Relaxed surfaces of TaSc17TcMo2O36 (P1)

Miller indices refer to the conventional cell with roughly a = 9.2 Å, b = 9.2 Å, c = 8.7 Å, alpha = 90.1°, beta = 89.6°, gamma = 119.6°. A slab's termination, or an adsorbate's site, needn't be the most stable one. Unless it was free, the lattice is the bulk crystal's, which may come from another functional.

A (001) slab (4 Mo, 72 O, 34 Sc, 2 Ta and 2 Tc atoms, net moment 5.3 μB), relaxed in r2SCAN with the first 54 atoms held:
114
Lattice="9.1825 0 0 4.5508 8.0644 0 0 0 31.5825" pbc="T T F"
Sc 10.042 3.157 11.691
Sc 7.038 5.499 11.718
Sc 10.543 7.032 11.67
O 8.099 3.705 12.014
O 11.029 5.055 11.996
O 8.375 7.02 12.003
O 1.192 1.184 12.432
O 5.197 6.306 12.424
O 7.544 0.183 12.49
O 6.171 2.424 13.311
O 3.657 1.253 13.364
O 3.967 4.071 13.371
O 9.991 3.468 13.819
O 10.281 6.818 13.835
O 7.317 5.427 13.854
Sc 7.921 3.49 14.113
Sc 11.308 4.996 14.083
Sc 8.331 7.233 14.106
Mo 4.629 2.545 14.383
Sc 1.368 1.605 14.479
Sc 5.37 5.824 14.467
Sc 7.122 0.121 14.559
O 8.476 1.619 14.898
O 12.672 6.377 14.914
O 6.408 7.704 14.925
O 5.286 1.091 15.419
O 3.008 2.714 15.43
O 5.549 3.856 15.434
O 10.697 5.106 16.148
O 8.236 3.954 16.201
O 8.374 6.819 16.296
O 7.366 0.037 16.736
O 1.189 1.274 16.742
O 5.429 6.201 16.789
Ta 6.714 7.643 16.988
Sc 8.364 1.811 17.055
Sc 12.418 6.164 17.077
Mo 9.225 5.101 17.332
Sc 5.482 0.485 17.492
Sc 2.572 2.766 17.519
Sc 5.928 4.224 17.512
O 3.502 0.932 17.74
O 3.845 4.291 17.746
O 6.502 2.299 17.752
O 10.126 6.488 18.239
O 9.907 3.682 18.266
O 7.646 5.301 18.33
O 6.272 7.619 18.93
O 8.647 1.435 19.112
O 12.64 6.537 19.127
O 5.38 0.723 19.587
O 2.813 2.696 19.595
O 5.74 3.981 19.595
Sc 6.811 2.152 19.927
O 10.635 5.318 7.335
O 7.988 4.013 7.577
O 8.263 6.887 7.552
O 7.425 0.173 8.031
O 1.214 1.144 7.99
O 5.312 6.364 8.043
Mo 9.145 5.246 8.298
Sc 8.422 1.912 8.477
Sc 12.285 6.309 8.495
Ta 6.69 7.571 8.51
O 3.81 4.294 8.821
Sc 5.97 4.368 8.85
Sc 5.528 0.506 8.892
Sc 2.491 2.797 8.903
O 3.554 1.017 9.03
O 6.458 2.389 9.036
O 9.834 3.702 9.376
O 10.203 6.584 9.507
O 7.489 5.612 9.578
O 6.283 7.764 10.377
O 8.614 1.539 10.452
O 12.68 6.58 10.456
O 5.383 0.822 10.917
O 2.784 2.809 10.888
O 5.7 4.092 10.864
Sc 6.782 2.277 11.248
Sc 3.284 0.831 11.327
Sc 3.791 4.682 11.321
Tc 4.563 7.955 11.475
Sc 3.846 4.564 20.036
Sc 3.286 0.767 20.053
Tc 4.588 7.851 20.084
Sc 10.102 3.087 20.448
Sc 7.088 5.36 20.448
Sc 10.533 6.926 20.401
O 8.145 3.57 20.701
O 11.07 4.965 20.691
O 8.387 6.908 20.675
O 7.58 0.037 21.146
O 1.186 1.079 21.096
O 5.27 6.265 21.074
O 6.245 2.24 22.01
O 3.654 1.135 22.066
O 4.037 4.094 22.077
O 10.042 3.406 22.563
O 7.379 5.281 22.56
O 10.266 6.699 22.559
Sc 11.439 4.905 22.739
Sc 8.287 7.207 22.724
Sc 7.885 3.28 22.755
Sc 1.426 1.409 23.144
Sc 5.358 5.791 23.117
Sc 7.186 0.074 23.175
Mo 4.707 2.429 23.349
O 8.576 1.482 23.573
O 12.67 6.376 23.61
O 6.408 7.539 23.557
O 5.355 0.943 24.126
O 3.063 2.624 24.081
O 5.692 3.762 24.081

A (001) slab (4 Mo, 72 O, 34 Sc, 2 Ta and 2 Tc atoms, net moment 6 μB), relaxed in r2SCAN with the first 50 atoms held:
114
Lattice="9.1825 0 0 4.5508 8.0644 0 0 0 31.4761" pbc="T T F"
O 3.473 1.038 11.879
O 6.472 2.405 11.891
O 3.816 4.397 11.886
O 9.878 3.788 12.405
O 10.097 6.593 12.378
O 7.616 5.407 12.47
O 6.243 7.725 13.069
O 8.617 1.541 13.251
O 12.611 6.643 13.267
O 5.35 0.828 13.726
O 2.784 2.802 13.734
O 5.71 4.087 13.735
Sc 3.232 0.831 14.116
Sc 6.781 2.258 14.066
Sc 3.793 4.695 14.104
Tc 4.559 7.958 14.255
Sc 10.042 3.157 14.528
Sc 10.543 7.032 14.507
Sc 7.038 5.499 14.556
O 11.029 5.055 14.833
O 8.375 7.02 14.841
O 8.099 3.705 14.852
O 7.544 0.183 15.328
O 1.192 1.184 15.27
O 5.197 6.306 15.262
O 6.171 2.424 16.148
O 3.657 1.253 16.202
O 3.967 4.071 16.209
O 9.991 3.468 16.657
O 7.317 5.427 16.692
O 10.281 6.818 16.673
Sc 11.308 4.996 16.921
Sc 8.331 7.233 16.944
Sc 7.921 3.49 16.951
Mo 4.629 2.545 17.221
Sc 1.368 1.605 17.317
Sc 5.37 5.824 17.305
Sc 7.122 0.121 17.397
O 8.476 1.619 17.736
O 12.672 6.377 17.752
O 6.408 7.704 17.762
O 5.286 1.091 18.257
O 3.008 2.714 18.267
O 5.549 3.856 18.272
O 8.236 3.954 19.039
O 10.697 5.106 18.986
O 8.374 6.819 19.133
O 7.366 0.037 19.574
O 1.189 1.274 19.579
O 5.429 6.201 19.626
O 3.46 1.374 7.534
O 6.187 2.416 7.499
O 3.981 4.182 7.49
O 9.903 3.62 7.91
O 10.284 6.825 7.928
O 7.365 5.604 7.985
Mo 4.568 2.654 8.263
Sc 7.901 3.643 8.377
Sc 11.266 5.083 8.359
Sc 8.407 7.373 8.417
Sc 1.405 1.843 8.731
Sc 6.993 0.217 8.813
Sc 5.482 5.852 8.813
O 8.456 1.648 8.938
O 12.737 6.499 8.959
O 6.385 7.865 9.073
O 5.167 1.015 9.493
O 5.584 3.93 9.544
O 2.961 2.895 9.559
O 10.78 5.219 10.32
O 8.224 3.937 10.361
O 8.307 6.904 10.45
O 7.329 0.137 10.852
O 1.155 1.423 10.868
O 5.433 6.289 10.913
Ta 6.682 7.796 11.144
Sc 8.341 1.95 11.205
Sc 12.402 6.258 11.225
Mo 9.184 5.243 11.497
Sc 5.443 0.614 11.603
Sc 2.527 2.926 11.644
Sc 5.897 4.299 11.637
Ta 6.693 7.645 19.829
Sc 8.384 1.832 19.896
Sc 12.414 6.18 19.884
Mo 9.197 5.149 20.117
Sc 5.501 0.506 20.361
Sc 2.57 2.779 20.394
Sc 5.91 4.23 20.378
O 3.503 0.914 20.593
O 6.524 2.312 20.608
O 3.829 4.32 20.615
O 9.926 3.683 21.073
O 10.154 6.533 21.093
O 7.621 5.271 21.193
O 6.255 7.573 21.739
O 12.76 6.635 21.878
O 8.671 1.508 21.969
O 5.367 0.785 22.488
O 2.832 2.672 22.478
O 5.697 3.926 22.487
Sc 3.193 0.633 22.733
Sc 6.882 2.192 22.733
Sc 3.793 4.738 22.764
Sc 10.02 3.115 23.111
Sc 10.444 6.877 23.146
Tc 4.532 7.874 23.089
Sc 7.056 5.396 23.234
O 11.019 4.946 23.484
O 8.442 6.892 23.544
O 8.103 3.659 23.63
O 1.266 0.976 23.816
O 5.141 6.126 23.835
O 7.569 0.098 23.947
